Relaxed surfaces of HgAgVO4 (Pnma)

Miller indices refer to the conventional cell with roughly a = 10.0 Å, b = 7.1 Å, c = 5.5 Å. A slab's termination, or an adsorbate's site, needn't be the most stable one. Unless it was free, the lattice is the bulk crystal's, which may come from another functional.

A (201) slab (12 Ag, 12 Hg, 48 O and 12 V atoms), relaxed in r2SCAN:
84
Lattice="7.1668 0 0 0 14.9349 0 0 0 26.3512" pbc="T T F"
O 5.832 1.964 7.143
O 5.52 14.182 7.36
Hg 5.702 3.82 7.809
O 2.046 13.714 7.949
V 5.695 0.599 8.255
O 5.489 5.75 8.265
Ag 2.12 1.085 8.607
O 3.354 11.431 8.772
O 0.417 11.575 8.844
Ag 5.403 12.585 8.892
V 1.944 12.507 9.02
O 7.141 0.456 9.242
O 4.347 0.8 9.337
O 2.807 3.332 9.4
Hg 3.561 9.544 9.444
Hg 0.07 9.69 9.511
V 5.386 6.666 9.716
O 3.855 7.547 9.689
O 6.819 7.692 9.767
O 0.057 3.424 9.959
Ag 1.72 6.641 10.336
Ag 4.885 3.156 10.474
V 1.609 3.354 10.611
O 2.025 13.221 10.58
O 5.364 5.684 11.045
O 5.363 10.227 11.014
Hg 3.585 0.033 11.206
O 5.318 13.036 11.248
Hg 0.094 0.066 11.261
O 1.803 9.481 11.352
O 1.829 1.883 11.525
O 1.851 4.793 11.633
V 5.332 11.573 12.108
O 5.33 1.524 12.172
Ag 1.714 11.81 12.322
Ag 5.431 8.491 12.568
O 0.409 7.473 12.713
O 3.245 7.539 12.754
V 1.805 8.506 12.754
O 3.906 11.443 13.094
O 6.74 11.487 13.086
Hg 0.019 5.448 13.161
Hg 3.603 5.512 13.19
O 3.157 14.408 13.265
O 0.323 14.452 13.258
V 5.389 2.455 13.598
O 6.829 3.421 13.598
O 3.993 3.487 13.638
Ag 1.847 2.47 13.784
Ag 5.298 14.085 14.029
O 1.747 9.436 14.179
V 1.749 14.322 14.244
O 5.434 6.167 14.718
O 5.412 9.077 14.827
O 5.386 1.479 15
Hg 0.001 10.928 15.145
Hg 3.678 10.894 15.09
O 1.734 12.859 15.103
O 1.779 0.733 15.337
O 1.781 5.276 15.306
V 5.192 7.606 15.74
O 5.608 12.674 15.771
Ag 1.302 7.804 15.877
Ag 5.304 4.319 16.015
O 3.641 7.536 16.392
O 3.235 3.268 16.584
V 1.803 4.294 16.635
O 0.272 3.413 16.662
Hg 3.653 1.27 16.84
Hg 7.145 1.416 16.907
O 6.39 7.628 16.951
O 0.764 10.16 17.015
O 3.557 10.504 17.109
V 5.527 13.388 17.332
Ag 1.819 13.31 17.459
O 4 14.321 17.507
O 6.938 14.464 17.58
Ag 5.704 9.875 17.744
O 1.905 5.21 18.086
V 2.112 10.361 18.096
O 5.629 12.181 18.402
Hg 2.119 7.14 18.542
O 1.936 11.713 18.991
O 2.248 8.996 19.208

A (010) slab (8 Ag, 8 Hg, 32 O and 8 V atoms), relaxed in r2SCAN:
56
Lattice="5.448 0 0 0 10.2141 0 0 0 28.8936" pbc="T T F"
O 3.884 1.056 7.747
O 5.154 5.374 7.868
O 4.775 8.178 8.048
Hg 0.389 9.874 8.176
Ag 0.202 3.388 8.55
O 1.256 1.413 8.674
V 5.351 6.647 8.875
V 3.013 1.693 8.982
O 3.269 3.337 9.075
O 1.52 6.781 9.294
Ag 2.964 8.541 9.535
O 4.382 6.425 10.351
O 3.516 0.938 10.518
Hg 2.745 5.09 10.623
Hg 5.221 10.155 11.068
O 0.977 4.029 11.187
O 1.567 9.185 11.32
O 4.001 3.746 12.538
Ag 5.182 6.593 12.518
O 0.457 1.666 12.606
V 0.212 3.375 12.57
O 2.044 6.781 12.643
Ag 2.778 1.674 12.704
V 2.307 8.454 12.743
O 3.966 8.782 12.726
O 0.898 3.99 14.059
O 1.612 9.083 14.201
Hg 2.646 5.072 14.336
Hg 5.37 0.035 14.558
O 4.336 6.238 14.692
O 3.622 1.117 14.834
Ag 0.054 3.433 16.189
O 1.242 6.539 16.168
V 5.031 6.867 16.15
V 2.936 1.732 16.324
O 3.181 3.441 16.288
O 4.768 8.54 16.251
O 1.277 1.361 16.356
Ag 2.458 8.728 16.376
O 4.291 6.136 17.574
O 3.701 1.078 17.707
Hg 2.497 5.166 17.825
Hg 0.021 0.017 18.271
O 0.792 4.169 18.375
O 1.658 8.896 18.543
Ag 0.24 6.78 19.359
O 4.244 8.54 19.6
O 0.545 1.771 19.818
V 0.289 3.414 19.911
V 2.627 8.674 20.019
O 3.98 3.694 20.22
Ag 2.926 1.719 20.344
Hg 3.113 5.447 20.717
O 2.051 7.143 20.845
O 2.43 9.947 21.026
O 1.16 4.051 21.147

A (100) slab (4 Ag, 4 Hg, 16 O and 4 V atoms), relaxed in r2SCAN:
28
Lattice="5.448 0 0 0 7.1668 0 0 0 26.7542" pbc="T T F"
O 3.425 5.375 7.334
Ag 0.104 5.375 7.601
V 3.11 5.375 8.983
O 1.421 5.375 9.27
O 3.787 3.947 9.718
O 3.787 6.803 9.718
Hg 5.415 0.008 10.815
Hg 5.415 3.576 10.815
O 1.686 0.348 11.829
O 1.686 3.236 11.829
O 4.05 1.792 12.315
Ag 2.519 5.375 12.306
V 2.39 1.792 12.532
O 4.793 5.375 12.549
O 2.069 1.792 14.205
V 5.114 5.375 14.222
Ag 5.243 1.792 14.448
O 1.326 5.375 14.439
O 4.41 3.931 14.925
O 4.41 6.819 14.925
Hg 2.691 3.591 15.939
Hg 2.691 7.159 15.939
O 1.063 0.363 17.036
O 1.063 3.22 17.036
O 4.145 1.792 17.484
V 0.386 1.792 17.771
Ag 2.828 1.792 19.154
O 0.701 1.792 19.42

A (011) slab (12 Ag, 12 Hg, 48 O and 12 V atoms), relaxed in r2SCAN:
84
Lattice="9.0025 0 0 0 10.2141 0 0 0 27.6667" pbc="T T F"
O 6.3 9.541 7.399
O 2.02 5.833 7.526
Hg 8.261 9.105 7.527
O 1.144 8.519 7.812
O 5.825 6.894 8.276
V 1.141 6.839 8.449
O 8.524 6.272 8.498
V 5.557 8.455 8.599
O 3.844 8.661 8.684
Ag 1.871 3.991 8.903
O 8.33 0.985 8.994
Ag 6.22 1.401 9.011
O 3.97 4.637 9.342
Hg 7.252 5.168 9.626
Hg 2.716 10.02 9.624
O 4.347 1.914 9.86
O 0.133 3.417 10.104
O 1.691 6.829 10.135
O 6.384 8.784 10.136
V 8.988 1.725 10.376
V 4.473 3.529 10.485
Ag 4.141 6.679 10.584
O 1.602 1.094 10.67
Ag 8.692 8.516 10.702
O 6.171 3.935 10.823
Hg 1.261 5.335 11.599
Hg 5.749 10.108 11.607
O 8.026 1.379 11.738
O 8.012 6.471 11.78
O 3.59 8.738 11.778
O 3.481 3.747 11.87
Ag 2.812 1.602 12.648
O 5.394 6.272 12.639
O 0.942 9.081 12.555
Ag 7.387 3.513 12.765
V 6.95 6.864 13.041
V 2.484 8.46 13.025
O 5.057 1.109 13.117
O 0.573 4.106 13.18
O 6.85 8.573 13.23
O 2.33 6.76 13.304
Hg 8.581 0.004 13.802
Hg 4.034 5.111 13.864
O 1.283 1.653 14.363
O 5.765 3.466 14.436
O 3.04 9.213 14.486
V 5.665 1.757 14.626
V 1.129 3.353 14.642
O 7.558 6.216 14.55
Ag 5.228 8.62 14.902
O 7.221 1.165 15.028
Ag 0.801 6.709 15.019
O 2.67 3.974 15.112
O 0.132 8.854 15.797
O 4.603 1.364 15.887
O 0.022 3.631 15.889
O 4.589 6.486 15.929
Hg 2.352 0.228 16.067
Hg 6.866 5.001 16.059
O 6.444 9.042 16.843
Ag 3.923 3.409 16.964
O 2.01 6.201 16.997
Ag 8.474 1.572 17.083
V 8.143 8.636 17.181
V 3.627 6.832 17.291
O 1.922 1.722 17.531
O 6.231 3.677 17.531
O 3.48 8.524 17.563
O 8.268 7.021 17.806
Hg 5.364 0.061 18.04
Hg 0.897 4.913 18.042
O 8.645 9.744 18.325
O 4.285 6.092 18.673
Ag 6.396 6.508 18.655
Ag 1.742 9.098 18.763
O 8.771 3.554 18.982
V 7.058 3.348 19.067
O 4.091 1.165 19.169
V 2.472 1.732 19.217
O 6.79 1.787 19.391
O 2.469 3.412 19.855
O 1.592 0.726 20.141
Hg 4.355 3.998 20.14
O 6.315 4.434 20.268

A (210) slab (24 Ag, 24 Hg, 96 O and 24 V atoms), relaxed in r2SCAN with the first 60 atoms held:
168
Lattice="10.896 0 0 0 17.6006 0 0 0 27.0373" pbc="T T F"
Hg 0 0 11.439
Hg 5.448 0 11.439
Hg 2.724 8.8 11.439
Hg 8.172 8.8 11.439
Ag 0.12 6.434 11.673
O 3.241 6.384 11.742
Ag 5.568 6.434 11.673
O 8.689 6.384 11.742
Ag 2.604 15.234 11.673
O 4.931 15.185 11.742
Ag 8.052 15.234 11.673
O 10.379 15.185 11.742
O 0.963 8.457 12.545
O 6.411 8.457 12.545
O 1.761 17.257 12.545
O 7.209 17.257 12.545
O 3.687 3.852 12.833
O 9.135 3.852 12.833
O 4.485 12.652 12.833
O 9.933 12.652 12.833
V 2.963 5.398 13.126
V 8.411 5.398 13.126
V 5.209 14.198 13.126
V 10.657 14.198 13.126
O 1.302 5.195 13.411
O 6.75 5.195 13.411
O 1.422 13.995 13.411
O 6.87 13.995 13.411
Hg 0 2.918 13.519
Hg 5.448 2.918 13.519
Hg 2.724 11.719 13.519
Hg 8.172 11.719 13.519
O 4.146 0.642 13.626
O 9.594 0.642 13.626
O 4.026 9.442 13.626
O 9.474 9.442 13.626
V 2.485 0.438 13.911
V 7.933 0.438 13.911
V 0.239 9.239 13.911
V 5.687 9.239 13.911
O 1.761 1.985 14.204
O 7.209 1.985 14.204
O 0.963 10.785 14.204
O 6.411 10.785 14.204
O 3.687 6.18 14.492
O 9.135 6.18 14.492
O 4.485 14.98 14.492
O 9.933 14.98 14.492
O 0.517 8.253 15.295
O 5.965 8.253 15.295
O 2.207 17.053 15.295
O 7.655 17.053 15.295
Ag 2.844 8.203 15.365
Ag 8.292 8.203 15.365
Ag 5.328 17.003 15.365
Ag 10.776 17.003 15.365
Hg 0 5.837 15.598
Hg 5.448 5.837 15.598
Hg 2.724 14.637 15.598
Hg 8.172 14.637 15.598
O 9.454 0.572 7.523
Ag 0.818 0.757 7.47
O 4.166 9.373 7.523
Ag 1.906 9.557 7.47
O 3.079 0.363 7.569
O 10.541 9.163 7.569
Ag 5.304 0.721 7.862
Ag 8.316 9.522 7.862
Hg 8.176 2.146 7.959
Hg 5.444 10.946 7.959
O 6.271 2.903 8.127
O 7.349 11.703 8.127
O 0.811 2.818 8.354
O 4.2 6.662 8.415
O 1.913 11.619 8.354
O 9.42 15.462 8.415
O 6.543 8.215 8.507
O 7.077 17.016 8.507
O 9.812 6.751 8.686
V 4.873 8.207 8.693
O 3.808 15.552 8.686
V 8.747 17.007 8.693
V 10.613 8.247 8.996
V 3.007 17.047 8.996
Hg 2.609 5.741 9.295
Hg 8.153 5.833 9.339
Hg 0.115 14.541 9.295
Hg 5.467 14.634 9.339
O 9.324 3.568 9.505
O 1.321 7.977 9.471
O 4.296 12.368 9.505
O 1.403 16.777 9.471
V 0.149 3.401 9.728
V 5.707 3.506 9.706
O 4.062 3.616 9.678
V 2.575 12.201 9.728
V 7.913 12.306 9.706
O 9.558 12.417 9.678
O 6.371 5.111 9.977
O 7.249 13.911 9.977
O 0.931 4.932 10.118
O 1.793 13.732 10.118
O 3.828 0.391 10.246
O 9.792 9.192 10.246
O 9.086 0.039 10.261
O 4.534 8.839 10.261
O 6.173 2.459 10.975
O 7.447 11.259 10.975
O 0.469 2.316 11.074
Ag 2.759 2.36 11.133
O 2.255 11.117 11.074
Ag 10.861 11.16 11.133
Ag 8.425 2.168 11.322
Ag 5.195 10.969 11.322
Ag 2.487 3.634 15.717
Ag 0.237 12.435 15.717
Ag 8.113 3.506 15.924
Ag 5.507 12.306 15.924
O 10.389 3.459 15.97
O 3.231 12.259 15.97
O 4.755 3.498 16.087
O 8.865 12.299 16.087
O 7.088 5.492 16.807
O 1.79 5.749 16.762
O 6.532 14.292 16.807
O 0.934 14.549 16.762
O 4.439 0.865 16.911
O 9.181 9.665 16.911
O 10.014 0.802 17.011
O 3.606 9.603 17.011
O 6.831 2.2 17.345
V 5.188 2.375 17.308
V 10.728 2.402 17.328
O 6.789 11 17.345
V 2.892 11.202 17.328
V 8.432 11.176 17.308
O 1.551 2.287 17.544
O 1.173 11.087 17.544
O 9.477 6.757 17.564
O 4.143 15.557 17.564
Hg 2.711 0.048 17.686
Hg 8.276 0.057 17.716
Hg 0.013 8.848 17.686
Hg 5.344 8.858 17.716
V 7.875 6.469 18.047
V 5.745 15.269 18.047
V 2.188 6.362 18.328
O 7.013 7.934 18.336
V 0.536 15.162 18.328
O 6.607 16.734 18.336
O 3.855 6.305 18.473
O 9.765 15.106 18.473
O 1.586 7.931 18.624
O 1.138 16.731 18.624
O 10.048 3.003 18.684
O 3.572 11.803 18.684
O 4.639 2.891 18.936
O 8.981 11.692 18.936
Hg 2.753 3.659 19.132
Hg 10.867 12.459 19.132
Ag 5.677 5.002 19.169
Ag 7.943 13.802 19.169
Ag 10.088 5.088 19.512
O 1.457 5.223 19.514
O 7.845 5.559 19.482
Ag 3.532 13.888 19.512
O 1.267 14.024 19.514
O 5.775 14.359 19.482
